Relaxed structures: Fm-3m TaN(100) on Fm-3m YH2(111)

6 cells of TaN(100) on 5 of YH2(111), with [01-1] along [1-21]; the film is strained by +2.5% and −1.4% in the plane and +0.1% along its normal. The learned potential PET-MAD placed the film on the substrate, for up to three pairs of terminations. DFT then relaxed up to 6 Å on each side of the interface, with the rest of the substrate held and the rest of the film rigid, and the same atoms of each slab alone.

The interface (40 H, 36 N, 36 Ta and 20 Y atoms), relaxed in r2SCAN+rVV10:
132
Lattice="0 6.3584 0 -9.1775 -3.1792 0 0 0 38.4" pbc="T T F"
H -5.514 -1.057 7.332
H -7.349 2.122 7.332
H -3.678 2.123 7.332
H -0.007 2.123 7.332
H -1.843 5.302 7.332
Y -7.351 -0.005 8.261
Y -3.68 -0.005 8.261
Y -5.515 3.175 8.261
Y -1.844 3.175 8.261
Y -0.009 6.354 8.261
H -7.356 -2.123 8.942
H -5.521 1.056 8.942
H -1.85 1.056 8.942
H -3.685 4.235 8.942
H -0.014 4.236 8.942
H -7.351 -0.002 10.456
H -3.68 -0.002 10.456
H -0.009 -0.002 10.456
H -5.515 3.178 10.456
H -1.844 3.178 10.456
Y -7.351 -2.123 11.229
Y -5.515 1.057 11.229
Y -1.844 1.057 11.229
Y -3.68 4.236 11.229
Y -0.009 4.236 11.229
H -5.514 -1.061 11.973
H -7.35 2.118 11.973
H -3.679 2.118 11.973
H -0.008 2.118 11.973
H -1.844 5.298 11.973
H -7.339 -2.117 13.465
H -1.844 1.038 13.489
H -5.528 1.06 13.466
H -3.685 4.247 13.469
H 0 4.253 13.467
Y -9.153 -1.043 14.166
Y -5.512 -1.047 14.234
Y -7.352 2.138 14.232
Y -3.712 2.13 14.17
Y -1.844 5.255 14.215
H -1.845 3.131 14.931
H -7.364 0.013 14.961
H -3.666 0.003 14.995
H -0.025 0.01 14.993
H -5.5 3.184 14.972
H -3.693 2.096 16.388
H 0 2.115 16.381
H -5.541 -1.036 16.488
H -7.331 2.161 16.501
H -1.85 5.224 16.495
H -1.851 0.989 16.82
Y -9.167 -3.139 17.245
Y -7.513 -0.018 17.21
Y -5.367 3.129 17.23
Y -1.845 3.066 17.201
Y -3.7 0.003 17.253
H -6.912 -1.928 18.002
H -5.88 1.156 17.982
H -3.544 4.318 17.953
H -0.176 4.381 17.964
N -7.914 -0.054 19.634
N -1.81 3.083 19.6
N -4.769 -0.251 19.686
N -1.855 -0.158 19.659
N -8.023 2.978 19.694
N -4.997 3.003 19.651
Ta -6.603 -1.8 19.902
Ta -6.221 1.276 19.893
Ta -3.269 1.526 19.905
Ta -0.288 1.597 19.906
Ta -3.445 4.459 19.909
Ta -0.307 4.612 19.922
Ta -7.865 -0.282 21.884
Ta -1.742 -0.263 21.887
Ta -4.967 -0.184 21.895
Ta -4.851 2.872 21.892
Ta -1.9 2.897 21.89
Ta -8.075 2.954 21.902
N -6.378 -1.897 22.121
N -3.356 1.248 22.142
N -6.504 1.44 22.108
N -0.318 1.397 22.129
N -0.304 4.434 22.11
N -3.373 4.591 22.095
N -7.95 -0.162 24.084
N -4.906 -0.162 24.092
N -1.831 -0.17 24.099
N -7.968 3.012 24.103
N -4.894 3.011 24.086
N -1.852 3.016 24.083
Ta -6.422 -1.745 24.346
Ta -0.315 4.607 24.346
Ta -6.432 1.447 24.362
Ta -3.371 1.431 24.351
Ta -0.31 1.455 24.365
Ta -3.369 4.623 24.355
Ta -7.96 -0.585 26.328
Ta -4.901 -0.585 26.328
Ta -1.842 -0.585 26.328
Ta -7.96 2.594 26.328
Ta -4.901 2.594 26.328
Ta -1.842 2.594 26.328
N -6.43 -2.182 26.515
N -6.43 0.997 26.515
N -3.371 0.997 26.515
N -0.312 0.997 26.515
N -3.371 4.176 26.515
N -0.312 4.176 26.515
N -7.957 -0.491 28.527
N -4.897 -0.491 28.527
N -1.838 -0.491 28.527
N -7.957 2.688 28.527
N -4.897 2.688 28.527
N -1.838 2.688 28.527
Ta -6.427 -2.09 28.767
Ta -6.427 1.089 28.767
Ta -3.368 1.089 28.767
Ta -0.308 1.089 28.767
Ta -3.368 4.268 28.767
Ta -0.308 4.268 28.767
Ta -7.957 -0.639 30.689
Ta -4.898 -0.639 30.689
Ta -7.957 2.54 30.689
Ta -4.898 2.54 30.689
Ta -1.839 2.54 30.689
Ta -1.839 5.719 30.689
N -6.427 -2.224 31.042
N -6.427 0.955 31.042
N -3.367 0.955 31.042
N -0.308 0.955 31.042
N -3.367 4.134 31.042
N -0.308 4.134 31.042

The strained slab of Fm-3m TaN(100) alone (36 N and 36 Ta atoms), relaxed in r2SCAN+rVV10:
72
Lattice="0 6.3584 0 -9.1775 -3.1792 0 0 0 25.6" pbc="T T F"
N -7.997 0.144 7.101
N -4.982 0.145 7.105
N -1.878 0.144 7.101
N -8.041 3.324 7.106
N -4.937 3.323 7.101
N -1.923 3.325 7.105
Ta -6.489 -1.471 7.469
Ta -3.43 1.708 7.469
Ta -6.488 1.75 7.478
Ta -0.37 1.75 7.478
Ta -3.429 4.929 7.478
Ta -0.371 4.887 7.469
Ta -8.143 0.061 9.413
Ta -4.822 0.059 9.412
Ta -2.024 0.061 9.413
Ta -7.881 3.238 9.412
Ta -5.083 3.24 9.414
Ta -1.763 3.238 9.412
N -6.481 -1.394 9.572
N -6.483 1.518 9.575
N -0.365 1.518 9.575
N -3.422 1.785 9.572
N -3.424 4.697 9.575
N -0.362 4.964 9.572
N -8.022 0.154 11.592
N -4.951 0.158 11.592
N -1.903 0.154 11.592
N -8.01 3.337 11.592
N -4.963 3.333 11.592
N -1.891 3.337 11.592
Ta -6.488 -1.413 11.845
Ta -6.487 1.746 11.828
Ta -0.368 1.746 11.828
Ta -3.429 1.766 11.845
Ta -3.427 4.925 11.828
Ta -0.37 4.945 11.845
Ta -8.002 -0.268 13.81
Ta -4.943 -0.268 13.81
Ta -1.884 -0.268 13.81
Ta -8.002 2.911 13.81
Ta -4.943 2.911 13.81
Ta -1.884 2.911 13.81
N -6.472 -1.865 13.997
N -6.472 1.314 13.997
N -3.413 1.314 13.997
N -0.354 1.314 13.997
N -3.413 4.493 13.997
N -0.354 4.493 13.997
N -7.999 -0.174 16.009
N -4.939 -0.174 16.009
N -1.88 -0.174 16.009
N -7.999 3.006 16.009
N -4.939 3.005 16.009
N -1.88 3.006 16.009
Ta -6.469 -1.773 16.249
Ta -6.469 1.406 16.249
Ta -3.41 1.406 16.249
Ta -0.35 1.406 16.249
Ta -3.41 4.585 16.249
Ta -0.35 4.585 16.249
Ta -7.999 -0.322 18.171
Ta -4.94 -0.322 18.171
Ta -1.881 -0.322 18.171
Ta -7.999 2.857 18.171
Ta -4.94 2.857 18.171
Ta -1.881 2.857 18.171
N -6.469 -1.907 18.524
N -6.469 1.272 18.524
N -3.409 1.272 18.524
N -0.35 1.272 18.524
N -3.409 4.452 18.524
N -0.35 4.452 18.524
